Relaxed structures: R3c LiTaO3(11-20) on R-3c IrF3(11-20)

1 cell of LiTaO3(11-20) on 1 of IrF3(11-20), with [1-10-1] along [1-10-1]; the film is strained by −1.1% and −4.4% in the plane and +1.5% along its normal. The learned potential PET-MAD placed the film on the substrate, for up to three pairs of terminations. DFT then relaxed up to 6 Å on each side of the interface, with the rest of the substrate held and the rest of the film rigid, and the same atoms of each slab alone.

The interface (48 F, 16 Ir, 16 Li, 48 O and 16 Ta atoms), relaxed in r2SCAN+rVV10:
144
Lattice="5.3411 0 0 0.8674 7.1881 0 0 0 53.76" pbc="T T F"
F 1.404 0.852 6.824
F 4.392 2.803 6.823
F 3.307 5.41 7.078
Ir 2.674 0.029 7.974
Ir 3.104 3.597 7.972
F 2.905 1.81 8.861
F 1.378 4.28 8.855
F 5.251 6.499 8.856
F 0.225 1.796 9.586
F 3.994 4.2 9.647
F 2.649 6.592 9.636
Ir 5.754 3.596 10.464
Ir 0.887 7.186 10.46
F 3.631 0.612 11.277
F 2.145 2.988 11.275
F 0.65 5.391 11.332
F 0.96 0.65 12.116
F 4.819 2.947 12.124
F 3.321 5.391 12.065
Ir 2.671 0 12.935
Ir 3.104 3.594 12.935
F 1.373 4.23 13.725
F 5.269 6.552 13.725
F 2.887 1.797 13.8
F 0.217 1.797 14.514
F 4.044 4.23 14.59
F 2.599 6.552 14.59
Ir 0 0 15.379
Ir 0.434 3.594 15.379
F 3.61 0.636 16.169
F 2.165 2.958 16.169
F 0.651 5.391 16.244
F 0.939 0.636 17.034
F 4.835 2.958 17.034
F 3.321 5.391 16.958
Ir 2.671 0 17.823
Ir 3.104 3.594 17.823
F 1.373 4.23 18.613
F 5.269 6.552 18.613
F 2.887 1.797 18.689
F 0.217 1.797 19.402
F 4.044 4.23 19.478
F 2.599 6.552 19.478
Ir 0 0 20.267
Ir 0.434 3.594 20.267
F 3.608 0.632 21.061
F 2.165 2.961 21.062
F 5.988 5.391 21.134
F 0.941 0.636 21.924
F 4.837 2.961 21.926
F 3.308 5.394 21.854
Ir 2.675 0.003 22.721
Ir 3.104 3.592 22.72
F 1.379 4.209 23.531
F 5.275 6.581 23.514
F 2.914 1.795 23.604
F 0.271 1.771 24.335
F 4.045 4.216 24.378
F 2.611 6.562 24.389
Ir 5.744 3.562 25.2
Ir 0.898 7.182 25.212
F 5.906 5.38 26.073
F 3.661 0.487 26.158
F 2.066 2.987 26.188
O 4.74 3.052 26.821
O 1.021 0.438 26.869
O 3.179 5.339 27.137
Li 0.708 2.086 27.806
Ta 3.276 3.579 27.83
Li 1.104 5.665 27.845
Ta 3.476 7.143 27.828
O 2.757 1.774 28.48
O 1.398 3.981 28.713
O 5.111 6.631 28.802
O 2.444 6.616 29.412
O 4.059 3.996 29.499
O 5.419 1.774 29.687
Ta 0.024 0.012 30.411
Li 3.359 2.119 30.369
Ta 0.547 3.599 30.364
Li 3.787 5.666 30.43
O 5.841 5.361 31.107
O 3.596 0.414 31.306
O 2.004 3.008 31.41
O 4.665 3.024 31.979
O 0.93 0.394 32.066
O 3.165 5.362 32.282
Li 0.682 2.093 33.005
Ta 3.181 3.59 33.011
Li 1.115 5.688 32.976
Ta 3.614 7.184 32.969
O 2.731 1.768 33.699
O 1.366 3.992 33.905
O 5.097 6.608 34.002
O 2.427 6.608 34.572
O 4.037 3.992 34.67
O 5.402 1.767 34.876
Li 3.351 2.094 35.569
Ta 0.51 3.59 35.563
Li 3.786 5.688 35.599
Ta 0.944 7.184 35.605
O 5.835 5.362 36.292
O 3.603 0.398 36.498
O 1.993 3.014 36.596
O 4.663 3.014 37.166
O 0.933 0.398 37.263
O 3.165 5.362 37.469
Li 0.682 2.093 38.192
Ta 3.181 3.59 38.198
Li 1.115 5.688 38.163
Ta 3.614 7.184 38.156
O 2.731 1.768 38.886
O 1.366 3.992 39.092
O 5.097 6.608 39.189
O 2.427 6.608 39.76
O 4.037 3.992 39.857
O 5.402 1.767 40.063
Ta 0.51 3.59 40.75
Li 3.351 2.094 40.757
Li 3.786 5.688 40.786
Ta 0.944 7.184 40.792
O 5.835 5.362 41.48
O 3.595 0.38 41.685
O 1.993 3.041 41.806
O 0.944 0.454 42.428
O 4.712 2.998 42.386
O 3.161 5.324 42.675
Li 0.866 2.208 43.212
Li 1.181 5.58 43.287
Ta 2.647 -0.001 43.351
Ta 3.322 3.594 43.49
O 2.842 1.755 44.108
O 5.164 6.549 44.211
O 1.42 3.882 44.294
O 2.371 6.676 44.866
O 4.148 4.062 45.11
Ta 5.916 7.007 45.868
O 5.29 1.745 45.961
Ta 0.758 3.56 46.003
Li 3.232 1.763 46.189
Li 3.242 5.566 46.206
O 4.315 7.121 46.725
O 0.957 5.336 46.768
O 2.166 2.993 46.922

The strained slab of R3c LiTaO3(11-20) alone (16 Li, 48 O and 16 Ta atoms), relaxed in r2SCAN+rVV10:
80
Lattice="5.3411 0 0 0.8674 7.1881 0 0 0 33.6" pbc="T T F"
O 4.835 2.984 6.747
O 3.656 5.343 6.919
O 1.65 7.104 6.954
Li 0.551 1.741 7.461
Li 5.903 5.573 7.452
O 2.614 1.749 7.71
Ta 3.435 3.566 7.665
Ta 3.248 7.013 7.815
O 1.492 4.07 8.562
O 5.046 6.685 8.812
O 4.103 3.886 9.376
O 2.501 6.564 9.478
O 5.519 1.758 9.572
Ta 0.662 3.598 10.18
Ta 5.322 0.004 10.332
Li 3.847 5.577 10.384
Li 3.538 2.217 10.463
O 5.839 5.326 10.998
O 3.624 0.464 11.257
O 2.047 3.003 11.293
O 4.671 3.049 11.873
O 0.929 0.38 12.003
O 3.171 5.363 12.203
Li 0.688 2.095 12.926
Ta 3.187 3.591 12.932
Li 1.121 5.689 12.897
Ta 3.621 7.186 12.89
O 2.737 1.769 13.62
O 1.373 3.993 13.825
O 5.103 6.61 13.923
O 2.433 6.61 14.493
O 4.043 3.994 14.59
O 5.408 1.769 14.796
Li 3.358 2.095 15.49
Ta 0.516 3.592 15.483
Li 3.792 5.689 15.519
Ta 0.95 7.186 15.525
O 5.841 5.363 16.213
O 3.609 0.399 16.419
O 1.999 3.016 16.516
O 4.67 3.016 17.087
O 0.939 0.4 17.184
O 3.171 5.363 17.39
Li 0.688 2.095 18.113
Ta 3.187 3.591 18.119
Li 1.121 5.689 18.084
Ta 3.621 7.186 18.077
O 2.737 1.769 18.807
O 1.373 3.993 19.012
O 5.103 6.61 19.11
O 2.433 6.61 19.68
O 4.043 3.994 19.777
O 5.408 1.769 19.983
Li 3.358 2.095 20.677
Ta 0.516 3.592 20.671
Li 3.792 5.689 20.706
Ta 0.95 7.186 20.712
O 5.841 5.363 21.4
O 3.601 0.381 21.605
O 2 3.042 21.727
O 0.95 0.456 22.348
O 4.718 3 22.307
O 3.167 5.326 22.596
Li 0.872 2.209 23.132
Li 1.187 5.582 23.208
Ta 2.653 0.001 23.272
Ta 3.328 3.596 23.411
O 2.848 1.756 24.029
O 5.17 6.551 24.131
O 1.426 3.883 24.214
O 2.377 6.678 24.787
O 4.154 4.063 25.031
Ta 5.922 7.008 25.789
O 5.296 1.746 25.881
Ta 0.764 3.562 25.924
Li 3.239 1.764 26.11
Li 3.248 5.568 26.127
O 4.321 7.122 26.645
O 0.964 5.338 26.688
O 2.172 2.994 26.843

The interface (48 F, 16 Ir, 16 Li, 48 O and 16 Ta atoms), relaxed in r2SCAN+rVV10:
144
Lattice="5.3411 0 0 0.8674 7.1881 0 0 0 53.76" pbc="T T F"
F 1.404 0.852 6.537
F 4.392 2.803 6.536
F 3.307 5.41 6.791
Ir 2.674 0.029 7.687
Ir 3.104 3.597 7.686
F 2.905 1.81 8.574
F 1.378 4.28 8.568
F 5.251 6.499 8.569
F 0.225 1.796 9.299
F 2.649 6.592 9.349
F 3.994 4.2 9.36
Ir 5.754 3.596 10.177
Ir 0.887 7.186 10.173
F 3.631 0.612 10.991
F 2.145 2.988 10.988
F 0.65 5.391 11.046
F 0.96 0.65 11.829
F 4.819 2.947 11.837
F 3.321 5.391 11.778
Ir 2.671 0 12.648
Ir 3.104 3.594 12.648
F 1.373 4.23 13.438
F 5.269 6.552 13.438
F 2.887 1.797 13.514
F 0.217 1.797 14.227
F 4.044 4.23 14.303
F 2.599 6.552 14.303
Ir 0 0 15.092
Ir 0.434 3.594 15.092
F 3.61 0.636 15.882
F 2.165 2.958 15.882
F 0.651 5.391 15.958
F 0.939 0.636 16.747
F 4.835 2.958 16.747
F 3.321 5.391 16.671
Ir 2.671 0 17.536
Ir 3.104 3.594 17.536
F 1.373 4.23 18.326
F 5.269 6.552 18.326
F 2.887 1.797 18.402
F 0.217 1.797 19.116
F 4.044 4.23 19.191
F 2.599 6.552 19.191
Ir 0 0 19.981
Ir 0.434 3.594 19.981
F 3.599 0.623 20.773
F 2.169 2.976 20.784
F 0.67 5.387 20.841
F 0.922 0.658 21.639
F 4.85 2.951 21.637
F 3.357 5.4 21.562
Ir 2.647 0.016 22.428
Ir 3.128 3.604 22.43
F 5.324 6.627 23.071
F 1.398 4.219 23.207
F 2.823 1.821 23.3
F 5.427 1.833 24.053
F 4.123 4.218 24.084
F 2.495 6.626 24.11
Ir 5.191 0.033 24.887
Ir 0.5 3.592 24.922
F 3.37 0.561 25.64
F 0.762 5.382 25.769
F 2.191 3.134 26.015
O 4.947 3.157 26.595
O 0.126 0.395 26.848
O 3.574 5.563 27.038
Li 0.981 2.028 27.511
Ta 3.61 0.01 27.595
Li 1.702 5.89 27.628
Ta 3.567 3.708 27.682
O 3.114 1.766 28.124
O 1.768 4.061 28.54
O 5.585 6.477 28.892
O 2.994 6.788 29.215
O 4.456 3.974 29.31
O 0.502 1.78 29.543
Li 3.847 2.071 30.205
Ta 1.01 3.608 30.237
Ta 0.663 0.023 30.301
Li 4.3 5.747 30.256
O 1.065 5.358 30.994
O 4.144 0.429 31.214
O 2.499 3.019 31.234
O 5.178 3.043 31.833
O 1.457 0.424 31.976
O 3.694 5.378 32.153
Ta 3.275 0.012 32.84
Li 1.643 5.704 32.847
Li 1.21 2.11 32.876
Ta 3.709 3.606 32.882
O 3.259 1.784 33.57
O 1.895 4.008 33.776
O 5.625 6.625 33.873
O 2.955 6.625 34.443
O 4.565 4.008 34.541
O 0.589 1.784 34.747
Li 3.88 2.11 35.44
Ta 1.038 3.607 35.434
Ta 0.605 0.012 35.475
Li 4.314 5.704 35.47
O 1.022 5.378 36.163
O 4.131 0.414 36.369
O 2.521 3.031 36.467
O 5.192 3.03 37.037
O 1.461 0.414 37.134
O 3.694 5.378 37.34
Ta 3.275 0.012 38.027
Li 1.643 5.704 38.034
Li 1.21 2.11 38.063
Ta 3.709 3.606 38.069
O 3.259 1.784 38.757
O 1.895 4.008 38.963
O 5.625 6.625 39.06
O 2.955 6.625 39.63
O 4.565 4.008 39.728
O 0.589 1.784 39.934
Li 3.88 2.11 40.627
Ta 1.038 3.607 40.621
Ta 0.605 0.012 40.663
Li 4.314 5.704 40.657
O 1.022 5.378 41.35
O 4.13 0.418 41.562
O 2.507 3.026 41.669
O 5.189 2.996 42.24
O 1.469 0.408 42.294
O 3.732 5.361 42.548
Li 1.325 2.135 43.091
Ta 3.329 0.013 43.235
Ta 3.733 3.602 43.267
Li 1.639 5.782 43.263
O 3.156 1.784 43.979
O 1.828 3.971 44.154
O 5.636 6.77 44.309
O 2.89 6.549 44.694
O 4.533 3.935 44.931
Li 3.807 2.21 45.833
Ta 1.121 3.673 45.853
O 0.371 1.786 46.002
Li 4.157 5.626 46.065
Ta 1.732 7.073 46.057
O 0.742 5.445 46.589
O 2.596 3.282 46.766
O 3.071 6.987 47.209

The strained slab of R3c LiTaO3(11-20) alone (16 Li, 48 O and 16 Ta atoms), relaxed in r2SCAN+rVV10:
80
Lattice="5.3411 0 0 0.8674 7.1881 0 0 0 34.56" pbc="T T F"
O 5.738 6.975 6.812
O 5.311 3.348 7.283
O 3.415 5.463 7.475
Li 1.465 5.587 7.863
O 3.08 1.802 8.023
Ta 4.423 7.084 7.99
Li 1.165 2.239 8.195
Ta 3.818 3.687 8.19
O 1.892 3.935 9.106
O 5.612 6.564 9.332
O 3.034 6.82 9.751
O 4.526 3.992 9.889
O 0.508 1.797 10.062
Ta 0.696 0.023 10.797
Ta 1.091 3.611 10.771
Li 4.353 5.798 10.782
Li 4.017 2.138 10.957
O 1.092 5.374 11.485
O 4.176 0.421 11.754
O 2.549 3.011 11.801
O 5.209 3.042 12.374
O 1.489 0.431 12.482
O 3.723 5.39 12.693
Ta 3.305 0.024 13.38
Li 1.239 2.122 13.416
Ta 3.738 3.618 13.422
Li 1.672 5.716 13.387
O 3.288 1.796 14.11
O 1.924 4.02 14.316
O 5.654 6.637 14.413
O 2.984 6.636 14.983
O 4.595 4.02 15.081
O 0.619 1.796 15.286
Ta 0.634 0.024 16.015
Li 3.909 2.122 15.98
Ta 1.068 3.618 15.974
Li 4.344 5.716 16.01
O 1.052 5.39 16.703
O 4.161 0.426 16.909
O 2.55 3.043 17.006
O 5.221 3.042 17.577
O 1.49 0.426 17.674
O 3.723 5.39 17.88
Ta 3.305 0.024 18.567
Li 1.239 2.122 18.603
Ta 3.738 3.618 18.609
Li 1.672 5.716 18.574
O 3.288 1.796 19.297
O 1.924 4.02 19.503
O 5.654 6.637 19.6
O 2.984 6.636 20.17
O 4.595 4.02 20.268
O 0.619 1.796 20.473
Ta 0.634 0.024 21.202
Li 3.909 2.122 21.167
Ta 1.068 3.618 21.161
Li 4.344 5.716 21.197
O 1.052 5.39 21.89
O 4.16 0.43 22.102
O 2.536 3.038 22.208
O 1.498 0.42 22.833
O 5.218 3.008 22.78
O 3.761 5.373 23.088
Li 1.354 2.147 23.631
Ta 3.358 0.025 23.774
Ta 3.763 3.614 23.806
Li 1.669 5.794 23.803
O 3.186 1.796 24.519
O 1.857 3.983 24.694
O 5.665 6.782 24.849
O 2.919 6.561 25.234
O 4.562 3.947 25.471
Li 3.836 2.222 26.373
Ta 1.15 3.685 26.393
O 0.401 1.798 26.542
Li 4.186 5.638 26.605
Ta 1.762 7.085 26.596
O 0.771 5.457 27.129
O 2.626 3.294 27.305
O 3.1 6.999 27.749

The interface (48 F, 16 Ir, 16 Li, 48 O and 16 Ta atoms), relaxed in r2SCAN+rVV10:
144
Lattice="5.3411 0 0 0.8674 7.1881 0 0 0 53.76" pbc="T T F"
F 3.394 5.71 6.634
F 4.078 1.645 6.788
F 1.67 1.78 6.808
Ir 2.813 0.251 7.681
Ir 2.953 3.209 7.655
F 1.456 4.268 8.471
F 5.202 6.452 8.505
F 2.928 1.782 8.945
F 4.148 4.213 8.972
F 2.508 6.519 9.062
F 0.239 1.783 9.207
Ir 5.756 3.601 10.056
Ir 0.881 7.163 10.071
F 5.988 5.38 10.944
F 3.665 0.598 10.962
F 2.105 2.998 10.959
F 0.981 0.639 11.707
F 4.801 2.966 11.712
F 3.311 5.391 11.717
Ir 2.671 0 12.587
Ir 3.104 3.594 12.587
F 1.373 4.23 13.376
F 5.269 6.552 13.376
F 2.887 1.797 13.452
F 0.217 1.797 14.166
F 4.044 4.23 14.241
F 2.599 6.552 14.241
Ir 0 0 15.031
Ir 0.434 3.594 15.031
F 3.61 0.636 15.82
F 2.165 2.958 15.82
F 0.651 5.391 15.896
F 3.321 5.391 16.61
F 0.939 0.636 16.685
F 4.835 2.958 16.685
Ir 2.671 0 17.475
Ir 3.104 3.594 17.475
F 2.887 1.797 18.34
F 1.373 4.23 18.264
F 5.269 6.552 18.264
F 0.217 1.797 19.054
F 4.044 4.23 19.13
F 2.599 6.552 19.13
Ir 0 0 19.919
Ir 0.434 3.594 19.919
F 3.622 0.659 20.701
F 2.113 2.929 20.787
F 0.676 5.387 20.797
F 3.391 5.411 21.515
F 0.94 0.623 21.577
F 4.805 2.978 21.558
Ir 2.687 0.04 22.371
Ir 3.103 3.624 22.398
F 2.752 1.842 23.277
F 5.289 6.705 23.257
F 1.461 4.169 23.439
F 4.218 4.399 23.84
F 2.599 6.639 23.989
F 5.126 1.876 24.246
Ir 0.023 0.016 24.968
Ir 5.662 3.617 25.037
F 1.174 5.354 25.642
Li 2.62 1.738 26.278
F 4.122 3.154 26.296
O 4.004 0.403 26.389
F 1.122 0.338 26.624
O 1.273 3.06 26.764
Li 2.961 5.159 27.639
O 4.942 5.243 27.57
Ta 5.282 3.427 28.127
Ta 5.681 6.99 28.05
O 4.886 1.611 28.704
O 3.414 3.723 28.885
O 1.951 6.363 28.873
O 0.801 3.85 29.71
O 4.638 6.612 29.663
O 2.035 1.55 29.961
Ta 2.628 3.323 30.549
Li 5.455 1.828 30.616
Ta 3.023 6.956 30.599
Li 5.899 5.484 30.684
O 2.609 5.126 31.26
O 0.349 0.135 31.516
O 4.093 2.77 31.596
O 1.411 2.817 32.198
O 3.009 0.162 32.268
O 5.244 5.131 32.488
Li 2.76 1.863 33.211
Ta 5.259 3.36 33.217
Li 3.193 5.457 33.181
Ta 5.693 6.954 33.175
O 4.809 1.537 33.904
O 3.445 3.761 34.11
O 1.834 6.378 34.208
O 4.505 6.378 34.778
O 0.774 3.761 34.875
O 2.139 1.537 35.081
Li 5.43 1.863 35.775
Ta 2.589 3.36 35.768
Li 5.864 5.457 35.804
Ta 3.022 6.954 35.81
O 2.572 5.131 36.498
O 0.341 0.167 36.704
O 4.071 2.784 36.801
O 1.401 2.784 37.371
O 3.011 0.168 37.469
O 5.244 5.131 37.675
Li 2.76 1.863 38.398
Ta 5.259 3.36 38.404
Li 3.193 5.457 38.368
Ta 5.693 6.954 38.362
O 4.809 1.537 39.091
O 3.445 3.761 39.297
O 1.834 6.378 39.395
O 4.505 6.378 39.965
O 0.774 3.761 40.062
O 2.139 1.537 40.268
Li 5.43 1.863 40.962
Ta 2.589 3.36 40.955
Li 5.864 5.457 40.991
Ta 3.022 6.954 40.997
O 2.572 5.131 41.685
O 0.332 0.149 41.89
O 4.072 2.81 42.012
O 3.023 0.224 42.633
O 1.449 2.768 42.592
O 5.239 5.094 42.881
Li 2.944 1.977 43.417
Li 3.259 5.35 43.493
Ta 5.593 6.957 43.556
Ta 5.4 3.364 43.696
O 4.92 1.524 44.314
O 1.901 6.319 44.416
O 3.498 3.651 44.499
O 4.45 6.446 45.072
O 0.885 3.831 45.316
Ta 2.653 6.776 46.074
O 2.027 1.514 46.166
Ta 2.836 3.33 46.209
Li 5.311 1.532 46.394
Li 5.32 5.336 46.411
O 1.052 6.89 46.93
O 3.036 5.106 46.973
O 4.244 2.762 47.128
